Relaxed structures from a DFT study of Nb(NMe2)5 adsorbed on bare Cu(111)

They can include metastable forms and reference structures, such as a clean host or a free molecule. Learned potentials proposed many of the starting structures, and made any amorphous part.

A slab (C10Cu108H30N5Nb), relaxed in r2SCAN+rVV10 with the first 54 atoms held:
154
Lattice="13.0813 0 0 -6.5407 11.3288 0 0 0 30" pbc="T T F"
Cu 2.907 0 5
Cu 7.267 0 5
Cu 11.628 0 5
Cu 0.727 1.259 5
Cu 5.087 1.259 5
Cu 9.448 1.259 5
Cu -1.454 2.518 5
Cu 2.907 2.518 5
Cu 7.267 2.518 5
Cu 0.727 3.776 5
Cu 5.087 3.776 5
Cu 9.448 3.776 5
Cu -1.454 5.035 5
Cu 2.907 5.035 5
Cu 7.267 5.035 5
Cu -3.634 6.294 5
Cu 0.727 6.294 5
Cu 5.087 6.294 5
Cu -1.454 7.553 5
Cu 2.907 7.553 5
Cu 7.267 7.553 5
Cu -3.634 8.811 5
Cu 0.727 8.811 5
Cu 5.087 8.811 5
Cu -5.814 10.07 5
Cu -1.454 10.07 5
Cu 2.907 10.07 5
Cu 1.454 0 7.056
Cu 5.814 0 7.056
Cu 10.174 0 7.056
Cu -0.727 1.259 7.056
Cu 3.634 1.259 7.056
Cu 7.994 1.259 7.056
Cu 1.454 2.518 7.056
Cu 5.814 2.518 7.056
Cu 10.174 2.518 7.056
Cu -0.727 3.776 7.056
Cu 3.634 3.776 7.056
Cu 7.994 3.776 7.056
Cu -2.907 5.035 7.056
Cu 1.454 5.035 7.056
Cu 5.814 5.035 7.056
Cu -0.727 6.294 7.056
Cu 3.634 6.294 7.056
Cu 7.994 6.294 7.056
Cu -2.907 7.553 7.056
Cu 1.454 7.553 7.056
Cu 5.814 7.553 7.056
Cu -5.087 8.811 7.056
Cu -0.727 8.811 7.056
Cu 3.634 8.811 7.056
Cu -2.907 10.07 7.056
Cu 1.454 10.07 7.056
Cu 5.814 10.07 7.056
Cu 2.173 1.244 9.099
Cu 6.53 1.25 9.098
Cu 10.893 1.246 9.104
Cu -0.009 2.503 9.099
Cu 4.351 2.503 9.101
Cu 8.712 2.507 9.1
Cu 2.172 3.762 9.105
Cu 6.532 3.762 9.097
Cu 10.893 3.763 9.101
Cu -0.01 5.018 9.098
Cu 4.35 5.018 9.1
Cu 8.716 5.022 9.098
Cu -2.186 6.28 9.1
Cu 2.171 6.276 9.101
Cu 6.538 6.282 9.101
Cu -0.008 7.539 9.101
Cu 4.354 7.538 9.091
Cu 8.715 7.539 9.104
Cu -2.186 8.798 9.101
Cu 2.168 8.799 9.096
Cu 6.537 8.798 9.1
Cu -4.364 10.057 9.099
Cu -0.007 10.056 9.104
Cu 4.355 10.062 9.095
Cu -2.188 11.316 9.101
Cu 2.171 11.319 9.098
Cu 6.532 11.316 9.103
Cu 0.718 1.242 11.14
Cu 5.075 1.239 11.143
Cu 9.433 1.243 11.142
Cu 2.896 2.494 11.142
Cu 7.255 2.498 11.144
Cu 11.617 2.5 11.142
Cu 0.712 3.754 11.139
Cu 5.079 3.752 11.14
Cu 9.438 3.755 11.143
Cu -1.465 5.013 11.144
Cu 7.261 5.007 11.128
Cu 0.709 6.27 11.13
Cu 5.075 6.27 11.119
Cu 9.438 6.27 11.139
Cu -1.469 7.531 11.142
Cu 2.901 7.533 11.117
Cu 7.262 7.538 11.147
Cu -3.641 8.794 11.143
Cu 0.71 8.785 11.145
Cu 5.071 8.791 11.116
Cu -1.467 10.052 11.141
Cu 2.895 10.057 11.12
Cu 7.263 10.053 11.131
Cu -3.645 11.31 11.143
Cu 0.711 11.317 11.13
Cu 5.074 11.313 11.149
Cu 2.898 5.01 11.15
H 6.875 7.591 13.407
H 1.099 8.701 13.415
H 3.095 5.265 13.46
H 4.884 11.029 13.471
H 5.553 6.431 13.664
H 2.42 9.86 13.675
H 1.96 6.543 13.937
H 6.017 9.745 13.938
C 6.381 6.938 14.17
C 1.595 9.35 14.179
C 2.577 5.735 14.327
C 5.402 10.553 14.335
H 7.137 6.184 14.443
H 0.838 10.101 14.459
H 1.921 4.952 14.739
H 12.6 0.002 14.751
H 9.663 0.351 14.922
H 4.857 4.605 14.906
N 3.525 6.213 15.298
H 0.359 7.324 15.335
N 5.919 7.688 15.296
N 2.06 8.595 15.301
H 7.622 8.956 15.333
N 4.455 10.069 15.305
C 4.359 5.11 15.748
Nb 3.99 8.141 15.822
C 3.621 11.17 15.761
C 0.954 7.969 15.999
C 7.027 8.308 15.996
H 10.778 0.595 16.271
H 3.744 4.354 16.255
H 5.126 5.456 16.441
H 7.708 7.542 16.394
H 0.273 8.732 16.403
H 2.855 10.822 16.453
H 1.311 7.356 16.828
H 6.673 8.918 16.828
N 3.992 8.138 17.809
H 3.189 6.205 17.998
H 4.796 10.069 18.003
C 3.533 7.029 18.623
C 4.454 9.243 18.626
H 4.338 6.656 19.271
H 2.703 7.337 19.273
H 5.287 8.932 19.272
H 3.651 9.613 19.279

A slab (C10Cu108H30N5Nb), relaxed in r2SCAN+rVV10 with the first 54 atoms held:
154
Lattice="13.0813 0 0 -6.5407 11.3288 0 0 0 30" pbc="T T F"
Cu 2.907 0 5
Cu 7.267 0 5
Cu 11.628 0 5
Cu 0.727 1.259 5
Cu 5.087 1.259 5
Cu 9.448 1.259 5
Cu -1.454 2.518 5
Cu 2.907 2.518 5
Cu 7.267 2.518 5
Cu 0.727 3.776 5
Cu 5.087 3.776 5
Cu 9.448 3.776 5
Cu -1.454 5.035 5
Cu 2.907 5.035 5
Cu 7.267 5.035 5
Cu -3.634 6.294 5
Cu 0.727 6.294 5
Cu 5.087 6.294 5
Cu -1.454 7.553 5
Cu 2.907 7.553 5
Cu 7.267 7.553 5
Cu -3.634 8.811 5
Cu 0.727 8.811 5
Cu 5.087 8.811 5
Cu -5.814 10.07 5
Cu -1.454 10.07 5
Cu 2.907 10.07 5
Cu 1.454 0 7.056
Cu 5.814 0 7.056
Cu 10.174 0 7.056
Cu -0.727 1.259 7.056
Cu 3.634 1.259 7.056
Cu 7.994 1.259 7.056
Cu 1.454 2.518 7.056
Cu 5.814 2.518 7.056
Cu 10.174 2.518 7.056
Cu -0.727 3.776 7.056
Cu 3.634 3.776 7.056
Cu 7.994 3.776 7.056
Cu -2.907 5.035 7.056
Cu 1.454 5.035 7.056
Cu 5.814 5.035 7.056
Cu -0.727 6.294 7.056
Cu 3.634 6.294 7.056
Cu 7.994 6.294 7.056
Cu -2.907 7.553 7.056
Cu 1.454 7.553 7.056
Cu 5.814 7.553 7.056
Cu -5.087 8.811 7.056
Cu -0.727 8.811 7.056
Cu 3.634 8.811 7.056
Cu -2.907 10.07 7.056
Cu 1.454 10.07 7.056
Cu 5.814 10.07 7.056
Cu 2.176 1.245 9.098
Cu 6.53 1.245 9.096
Cu 10.899 1.248 9.101
Cu -0.007 2.504 9.106
Cu 4.355 2.503 9.103
Cu 8.714 2.507 9.094
Cu 2.174 3.763 9.1
Cu 6.532 3.766 9.1
Cu 10.896 3.762 9.104
Cu -0.006 5.021 9.101
Cu 4.35 5.025 9.097
Cu 8.712 5.025 9.099
Cu -2.188 6.28 9.098
Cu 2.171 6.279 9.1
Cu 6.532 6.283 9.101
Cu -0.01 7.535 9.098
Cu 4.352 7.539 9.102
Cu 8.711 7.542 9.099
Cu -2.189 8.795 9.1
Cu 2.171 8.796 9.104
Cu 6.532 8.799 9.1
Cu -4.367 10.056 9.101
Cu -0.01 10.053 9.098
Cu 4.35 10.054 9.099
Cu -2.188 11.313 9.103
Cu 2.173 11.31 9.097
Cu 6.537 11.315 9.097
Cu 0.723 1.235 11.134
Cu 5.074 1.234 11.143
Cu 9.428 1.24 11.115
Cu 2.895 2.498 11.141
Cu 7.259 2.501 11.122
Cu 0.72 3.76 11.142
Cu 5.072 3.763 11.13
Cu 9.434 3.76 11.129
Cu -1.463 5.021 11.14
Cu 2.895 5.015 11.143
Cu 7.252 5.02 11.142
Cu 0.715 6.274 11.143
Cu 5.074 6.274 11.143
Cu 9.439 6.282 11.131
Cu -1.466 7.532 11.145
Cu 2.894 7.528 11.14
Cu 7.256 7.535 11.142
Cu -3.645 8.791 11.143
Cu 0.71 8.784 11.133
Cu 5.077 8.787 11.143
Cu -1.467 10.044 11.141
Cu 2.898 10.046 11.148
Cu 7.257 10.048 11.143
Cu -3.645 11.307 11.143
Cu 0.711 11.302 11.122
Cu 5.081 11.298 11.119
Cu 11.619 2.504 11.154
H 11.466 2.376 13.321
H 5.897 1.21 13.423
H 2.716 10.169 13.495
H 8.155 4.737 13.606
H 10.803 0.769 13.703
H 6.634 2.783 13.782
H 9.76 4.046 13.904
H 1.114 10.818 13.905
C 11.347 1.612 14.137
C 6.086 1.953 14.235
C 1.996 10.335 14.329
H -0.708 1.289 14.372
C 8.912 4.532 14.39
H 5.092 2.315 14.541
H 1.716 9.33 14.682
H 9.237 5.516 14.762
H -1.424 4.027 15.142
H 4.504 10.279 15.082
H -0.743 10.841 15.189
N 6.815 1.371 15.323
N 10.665 2.154 15.269
H 6.444 4.584 15.26
N 8.371 3.707 15.438
N 2.581 11.135 15.37
C 6.059 0.289 15.924
Nb 8.746 1.751 15.888
C -1.644 3.226 15.865
C 3.78 10.491 15.883
C 7.2 4.343 16.021
H -0.678 2.848 16.228
H 5.115 0.667 16.342
H 3.526 9.53 16.351
H 7.484 5.287 16.506
H 4.272 11.118 16.628
H 10.906 3.673 16.706
H 0.083 11.142 16.726
H 6.735 3.698 16.769
N 8.78 1.716 17.876
H 2.031 10.959 18.034
H 8.997 3.793 18.104
C 8.657 0.509 18.672
C 8.932 2.892 18.713
H 9.535 0.375 19.32
H 7.771 0.553 19.32
H 9.842 2.823 19.326
H 8.079 3.001 19.397

A slab (C10Cu108H30N5Nb), relaxed in r2SCAN+rVV10 with the first 54 atoms held:
154
Lattice="13.0813 0 0 -6.5407 11.3288 0 0 0 30" pbc="T T F"
Cu 2.907 0 5
Cu 7.267 0 5
Cu 11.628 0 5
Cu 0.727 1.259 5
Cu 5.087 1.259 5
Cu 9.448 1.259 5
Cu -1.454 2.518 5
Cu 2.907 2.518 5
Cu 7.267 2.518 5
Cu 0.727 3.776 5
Cu 5.087 3.776 5
Cu 9.448 3.776 5
Cu -1.454 5.035 5
Cu 2.907 5.035 5
Cu 7.267 5.035 5
Cu -3.634 6.294 5
Cu 0.727 6.294 5
Cu 5.087 6.294 5
Cu -1.454 7.553 5
Cu 2.907 7.553 5
Cu 7.267 7.553 5
Cu -3.634 8.811 5
Cu 0.727 8.811 5
Cu 5.087 8.811 5
Cu -5.814 10.07 5
Cu -1.454 10.07 5
Cu 2.907 10.07 5
Cu 1.454 0 7.056
Cu 5.814 0 7.056
Cu 10.174 0 7.056
Cu -0.727 1.259 7.056
Cu 3.634 1.259 7.056
Cu 7.994 1.259 7.056
Cu 1.454 2.518 7.056
Cu 5.814 2.518 7.056
Cu 10.174 2.518 7.056
Cu -0.727 3.776 7.056
Cu 3.634 3.776 7.056
Cu 7.994 3.776 7.056
Cu -2.907 5.035 7.056
Cu 1.454 5.035 7.056
Cu 5.814 5.035 7.056
Cu -0.727 6.294 7.056
Cu 3.634 6.294 7.056
Cu 7.994 6.294 7.056
Cu -2.907 7.553 7.056
Cu 1.454 7.553 7.056
Cu 5.814 7.553 7.056
Cu -5.087 8.811 7.056
Cu -0.727 8.811 7.056
Cu 3.634 8.811 7.056
Cu -2.907 10.07 7.056
Cu 1.454 10.07 7.056
Cu 5.814 10.07 7.056
Cu 2.171 1.242 9.098
Cu 6.53 1.242 9.1
Cu 10.894 1.246 9.104
Cu -0.005 2.504 9.101
Cu 4.352 2.499 9.101
Cu 8.716 2.501 9.095
Cu 2.172 3.764 9.097
Cu 6.531 3.762 9.091
Cu 10.897 3.763 9.098
Cu -0.003 5.022 9.097
Cu 4.351 5.026 9.1
Cu 8.716 5.026 9.097
Cu -2.188 6.281 9.104
Cu 2.172 6.283 9.101
Cu 6.53 6.284 9.101
Cu -0.007 7.539 9.1
Cu 4.352 7.54 9.105
Cu 8.715 7.539 9.101
Cu -2.189 8.797 9.101
Cu 2.171 8.799 9.1
Cu 6.531 8.802 9.098
Cu -4.369 10.055 9.1
Cu -0.01 10.053 9.098
Cu 4.352 10.059 9.099
Cu -2.189 11.313 9.104
Cu 2.173 11.317 9.104
Cu 6.533 11.316 9.101
Cu 0.714 1.238 11.143
Cu 5.077 1.231 11.147
Cu 9.44 1.239 11.149
Cu 2.885 2.497 11.127
Cu 7.258 2.502 11.118
Cu 11.621 2.498 11.142
Cu 0.715 3.757 11.144
Cu 5.073 3.76 11.118
Cu 9.442 3.752 11.121
Cu -1.457 5.015 11.13
Cu 2.89 5.015 11.139
Cu 7.254 5.01 11.117
Cu 0.715 6.275 11.143
Cu 9.434 6.281 11.146
Cu -1.463 7.534 11.141
Cu 2.891 7.534 11.141
Cu 7.257 7.541 11.129
Cu -3.644 8.796 11.144
Cu 0.715 8.791 11.143
Cu 5.075 8.796 11.138
Cu -1.465 10.046 11.144
Cu 2.896 10.047 11.14
Cu 7.256 10.051 11.143
Cu -3.648 11.308 11.14
Cu 0.714 11.302 11.133
Cu 5.077 11.308 11.142
Cu 5.07 6.275 11.152
H 5.256 1.63 13.41
H 5.21 6.037 13.434
H 9.175 5.959 13.409
H 9.22 1.57 13.522
H 4.947 3.363 13.653
H 9.474 4.232 13.698
H 6.883 6.367 13.926
H 7.533 1.252 13.968
C 4.942 2.395 14.164
C 9.469 5.211 14.187
C 5.869 6.258 14.307
C 8.537 1.363 14.376
H 3.901 2.14 14.421
H -2.578 5.469 14.465
H 5.526 7.229 14.695
H 8.863 0.396 14.789
H 3.722 4.89 14.892
H 10.668 2.735 15.009
H 6.012 0.294 15.348
N 5.805 2.406 15.303
N 5.783 5.218 15.295
N 8.578 5.227 15.306
H 8.383 7.341 15.303
N 8.596 2.416 15.356
C 4.404 5.076 15.736
C 9.961 2.564 15.835
Nb 7.185 3.822 15.84
C 5.752 1.138 16.006
C 8.618 6.508 15.983
H 4.066 6.002 16.222
H 10.284 1.646 16.346
H 4.739 0.951 16.387
H 4.301 4.254 16.445
H -3.459 6.697 16.39
H 10.044 3.396 16.534
H 6.443 1.129 16.849
H 7.904 6.538 16.807
N 7.159 3.844 17.827
H 5.951 5.556 17.983
H 8.36 2.135 18.055
C 6.458 4.834 18.622
C 7.837 2.872 18.663
H 7.121 2.342 19.307
H 8.571 3.36 19.319
H 5.707 4.359 19.269
H 7.156 5.38 19.272

A slab (C10Cu108H30N5Nb), relaxed in r2SCAN+rVV10 with the first 54 atoms held:
154
Lattice="13.0813 0 0 -6.5407 11.3288 0 0 0 30" pbc="T T F"
Cu 2.907 0 5
Cu 7.267 0 5
Cu 11.628 0 5
Cu 0.727 1.259 5
Cu 5.087 1.259 5
Cu 9.448 1.259 5
Cu -1.454 2.518 5
Cu 2.907 2.518 5
Cu 7.267 2.518 5
Cu 0.727 3.776 5
Cu 5.087 3.776 5
Cu 9.448 3.776 5
Cu -1.454 5.035 5
Cu 2.907 5.035 5
Cu 7.267 5.035 5
Cu -3.634 6.294 5
Cu 0.727 6.294 5
Cu 5.087 6.294 5
Cu -1.454 7.553 5
Cu 2.907 7.553 5
Cu 7.267 7.553 5
Cu -3.634 8.811 5
Cu 0.727 8.811 5
Cu 5.087 8.811 5
Cu -5.814 10.07 5
Cu -1.454 10.07 5
Cu 2.907 10.07 5
Cu 1.454 0 7.056
Cu 5.814 0 7.056
Cu 10.174 0 7.056
Cu -0.727 1.259 7.056
Cu 3.634 1.259 7.056
Cu 7.994 1.259 7.056
Cu 1.454 2.518 7.056
Cu 5.814 2.518 7.056
Cu 10.174 2.518 7.056
Cu -0.727 3.776 7.056
Cu 3.634 3.776 7.056
Cu 7.994 3.776 7.056
Cu -2.907 5.035 7.056
Cu 1.454 5.035 7.056
Cu 5.814 5.035 7.056
Cu -0.727 6.294 7.056
Cu 3.634 6.294 7.056
Cu 7.994 6.294 7.056
Cu -2.907 7.553 7.056
Cu 1.454 7.553 7.056
Cu 5.814 7.553 7.056
Cu -5.087 8.811 7.056
Cu -0.727 8.811 7.056
Cu 3.634 8.811 7.056
Cu -2.907 10.07 7.056
Cu 1.454 10.07 7.056
Cu 5.814 10.07 7.056
Cu 2.177 1.247 9.095
Cu 6.533 1.243 9.097
Cu 10.892 1.246 9.087
Cu -0.006 2.505 9.089
Cu 4.356 2.503 9.097
Cu 8.719 2.508 9.096
Cu 2.175 3.765 9.092
Cu 6.532 3.762 9.097
Cu 4.356 5.021 9.096
Cu 8.71 5.019 9.094
Cu -2.174 6.257 9.142
Cu 2.172 6.279 9.095
Cu 6.532 6.281 9.097
Cu -0.003 7.541 9.091
Cu 4.352 7.541 9.096
Cu 8.718 7.536 9.091
Cu -2.189 8.798 9.089
Cu 2.174 8.797 9.097
Cu 6.531 8.801 9.095
Cu -4.371 10.062 9.094
Cu -0.007 10.057 9.094
Cu 4.351 10.056 9.098
Cu -2.187 11.317 9.098
Cu 2.171 11.314 9.097
Cu 6.531 11.314 9.091
Cu -2.175 3.79 9.151
Cu -0.035 5.023 9.153
Cu 0.723 1.222 11.118
Cu 5.079 1.238 11.143
Cu 9.438 1.234 11.118
Cu 2.907 2.491 11.135
Cu 7.251 2.494 11.129
Cu 11.617 2.481 11.1
Cu 0.738 3.744 11.104
Cu 5.074 3.754 11.139
Cu 9.429 3.763 11.14
Cu 2.903 5.017 11.13
Cu 7.248 5.012 11.131
Cu 0.729 6.29 11.122
Cu 5.07 6.277 11.132
Cu 9.426 6.267 11.114
Cu -1.454 7.548 11.101
Cu 2.901 7.538 11.139
Cu 7.251 7.541 11.12
Cu -3.653 8.8 11.11
Cu 0.719 8.803 11.135
Cu 5.075 8.792 11.141
Cu 2.896 10.049 11.139
Cu -1.462 10.059 11.133
Cu 7.255 10.05 11.141
Cu -3.642 11.308 11.14
Cu 0.716 11.309 11.14
Cu 5.079 11.301 11.133
Cu -1.485 5.022 11.56
H -2.284 7.368 13.21
H 0.65 3.753 13.277
H 6.917 5.045 13.413
H 10.182 1.288 13.506
H -0.838 2.796 13.494
H 0.755 5.935 13.484
H 8.816 2.407 13.64
N -1.086 4.905 13.718
H 8.026 6.366 13.816
H -3.696 8.259 13.771
C -0.293 3.668 13.854
H -0.565 6.961 14.049
C -0.143 5.967 14.125
C -2.752 7.792 14.105
C 9.532 1.826 14.222
C 7.445 5.552 14.246
H -2.111 8.609 14.473
H 6.865 3.05 14.742
H 8.99 1.051 14.784
H 0.016 3.489 14.896
H 6.66 5.969 14.894
N 8.279 4.612 14.963
N 10.321 2.673 15.09
Nb 10.284 4.725 15.142
N -2.985 6.777 15.097
H 11.89 1.255 15.169
H 0.211 5.809 15.156
C 7.427 3.576 15.527
C 11.234 1.825 15.842
H 8.371 7.773 15.812
H 8.005 2.844 16.087
H 6.69 4.03 16.203
C -3.758 7.37 16.183
H 10.672 1.089 16.432
H -1.223 2.412 16.514
H -3.207 8.206 16.634
H -1.019 6.38 16.883
H 9.101 6.639 16.96
N -2.268 4.696 17.054
H 9.571 3.108 17.64
C -1.362 5.672 17.635
C 10.21 3.87 18.081
H -0.487 5.176 18.075
H -1.86 6.236 18.435
H 10.979 3.369 18.686
H 9.603 4.48 18.764

The free adsorbate (C10H30N5Nb), relaxed in r2SCAN+rVV10:
46
C10H30N5Nb
Nb -0.001 0.001 0.083
C 1.453 -2.469 -1.315
N 1.423 -1.417 -0.326
C 2.754 -1.213 0.219
H 1.735 -3.434 -0.868
H 2.195 -2.26 -2.102
H 0.479 -2.579 -1.788
H 3.112 -2.13 0.709
H 2.757 -0.411 0.957
H 3.485 -0.957 -0.562
C -1.418 2.441 -1.401
N -1.413 1.41 -0.39
C -2.757 1.217 0.125
H -0.433 2.542 -1.852
H -2.14 2.216 -2.202
H -1.711 3.415 -0.981
H -3.469 0.947 -0.669
H -3.126 2.144 0.588
H -2.78 0.429 0.878
C 2.154 1.309 -1.764
N 1.351 1.376 -0.569
C 1.454 2.672 0.063
H 2.115 0.309 -2.199
H 1.815 2.024 -2.532
H 3.207 1.552 -1.553
H 0.816 2.728 0.946
H 2.489 2.866 0.38
H 1.163 3.495 -0.609
C -1.455 -2.671 0.08
N -1.336 -1.388 -0.575
C -2.111 -1.344 -1.79
H -0.838 -2.711 0.979
H -2.498 -2.858 0.377
H -1.15 -3.508 -0.569
H -3.168 -1.581 -1.599
H -1.754 -2.075 -2.534
H -2.059 -0.353 -2.244
C 0.526 -1.027 2.914
N -0.026 0.021 2.077
C -0.6 1.085 2.879
H 0.974 -1.811 2.306
H -0.253 -1.48 3.545
H 1.299 -0.629 3.587
H 0.162 1.551 3.52
H -1.39 0.7 3.538
H -1.032 1.857 2.243

A slab (C10Cu108H30N5Nb), relaxed in rev-vdW-DF2 with the first 54 atoms held:
154
Lattice="13.2553 0 0 -6.6277 11.4794 0 0 0 30.399" pbc="T T F"
Cu 2.946 0 5.066
Cu 7.364 0 5.066
Cu 11.783 0 5.066
Cu 0.737 1.276 5.066
Cu 5.155 1.276 5.066
Cu 9.574 1.276 5.066
Cu -1.473 2.551 5.066
Cu 2.946 2.551 5.066
Cu 7.364 2.551 5.066
Cu 0.737 3.826 5.066
Cu 5.155 3.826 5.066
Cu 9.574 3.826 5.066
Cu -1.473 5.102 5.066
Cu 2.946 5.102 5.066
Cu 7.364 5.102 5.066
Cu -3.682 6.378 5.066
Cu 0.737 6.378 5.066
Cu 5.155 6.378 5.066
Cu -1.473 7.654 5.066
Cu 2.946 7.654 5.066
Cu 7.364 7.654 5.066
Cu -3.682 8.928 5.066
Cu 0.737 8.928 5.066
Cu 5.155 8.928 5.066
Cu -5.891 10.204 5.066
Cu -1.473 10.204 5.066
Cu 2.946 10.204 5.066
Cu 1.473 0 7.15
Cu 5.891 0 7.15
Cu 10.309 0 7.15
Cu -0.737 1.276 7.15
Cu 3.682 1.276 7.15
Cu 8.1 1.276 7.15
Cu 1.473 2.551 7.15
Cu 5.891 2.551 7.15
Cu 10.309 2.551 7.15
Cu -0.737 3.826 7.15
Cu 3.682 3.826 7.15
Cu 8.1 3.826 7.15
Cu -2.946 5.102 7.15
Cu 1.473 5.102 7.15
Cu 5.891 5.102 7.15
Cu -0.737 6.378 7.15
Cu 3.682 6.378 7.15
Cu 8.1 6.378 7.15
Cu -2.946 7.654 7.15
Cu 1.473 7.654 7.15
Cu 5.891 7.654 7.15
Cu -5.155 8.928 7.15
Cu -0.737 8.928 7.15
Cu 3.682 8.928 7.15
Cu -2.946 10.204 7.15
Cu 1.473 10.204 7.15
Cu 5.891 10.204 7.15
Cu 2.197 1.255 9.217
Cu 6.614 1.255 9.218
Cu 11.036 1.258 9.223
Cu -0.009 2.533 9.22
Cu 4.407 2.529 9.218
Cu 8.829 2.529 9.214
Cu 2.198 3.81 9.217
Cu 6.616 3.809 9.21
Cu 11.039 3.808 9.217
Cu -0.007 5.085 9.217
Cu 4.405 5.088 9.218
Cu 8.829 5.087 9.215
Cu -2.22 6.36 9.222
Cu 2.198 6.362 9.22
Cu 6.615 6.363 9.219
Cu -0.011 7.635 9.22
Cu 4.407 7.636 9.223
Cu 8.827 7.636 9.22
Cu -2.221 8.91 9.221
Cu 2.197 8.911 9.219
Cu 6.616 8.913 9.219
Cu -4.43 10.184 9.22
Cu -0.013 10.182 9.218
Cu 4.407 10.188 9.219
Cu -2.221 11.459 9.222
Cu 2.199 11.462 9.221
Cu 6.617 11.462 9.22
Cu 0.719 1.247 11.292
Cu 5.14 1.242 11.294
Cu 9.559 1.248 11.296
Cu 2.921 2.524 11.276
Cu 7.349 2.528 11.268
Cu 11.769 2.524 11.292
Cu 0.72 3.8 11.293
Cu 5.137 3.804 11.267
Cu 9.561 3.795 11.269
Cu -1.484 5.075 11.281
Cu 2.926 5.074 11.29
Cu 7.347 5.072 11.27
Cu 0.72 6.35 11.292
Cu 5.135 6.351 11.298
Cu 9.555 6.355 11.292
Cu -1.488 7.625 11.292
Cu 2.927 7.626 11.292
Cu 7.349 7.63 11.283
Cu -3.698 8.903 11.294
Cu 0.72 8.9 11.292
Cu 5.139 8.903 11.29
Cu -1.49 10.173 11.294
Cu 2.93 10.174 11.289
Cu 7.348 10.177 11.293
Cu 0.717 11.447 11.279
Cu -3.701 11.451 11.289
Cu 5.14 11.452 11.292
H 9.161 1.397 13.749
H 5.25 1.635 13.653
H 9.288 5.866 13.735
H 5.383 6.088 13.761
H 5.028 3.389 13.91
H 9.49 4.103 13.939
H 7.464 1.137 14.239
H 7.067 6.344 14.294
C 4.961 2.412 14.414
C 9.559 5.065 14.472
C 8.488 1.212 14.625
H 3.896 2.209 14.652
H -2.632 5.247 14.733
C 6.035 6.258 14.655
H 8.791 0.225 15.033
H 5.719 7.234 15.076
H 10.696 2.489 15.214
H 3.815 4.973 15.18
H 5.887 0.234 15.622
N 8.609 2.262 15.61
N 5.802 2.366 15.577
N 8.704 5.081 15.628
N 5.896 5.187 15.616
H 8.617 7.211 15.73
C 4.504 5.092 16.041
C 9.994 2.349 16.061
Nb 7.249 3.72 16.136
C 5.661 1.101 16.277
C 8.838 6.328 16.364
H 4.621 0.971 16.637
H 10.288 1.41 16.569
H 4.202 6.02 16.566
H 4.354 4.243 16.722
H -3.38 6.448 16.736
H 10.13 3.182 16.763
H 6.333 1.05 17.145
H 8.158 6.354 17.226
N 7.233 3.696 18.131
H 8.399 1.944 18.31
H 6.061 5.441 18.332
C 7.898 2.688 18.942
C 6.551 4.682 18.955
H 7.172 2.159 19.59
H 8.657 3.148 19.605
H 5.781 4.204 19.591
H 7.265 5.195 19.629
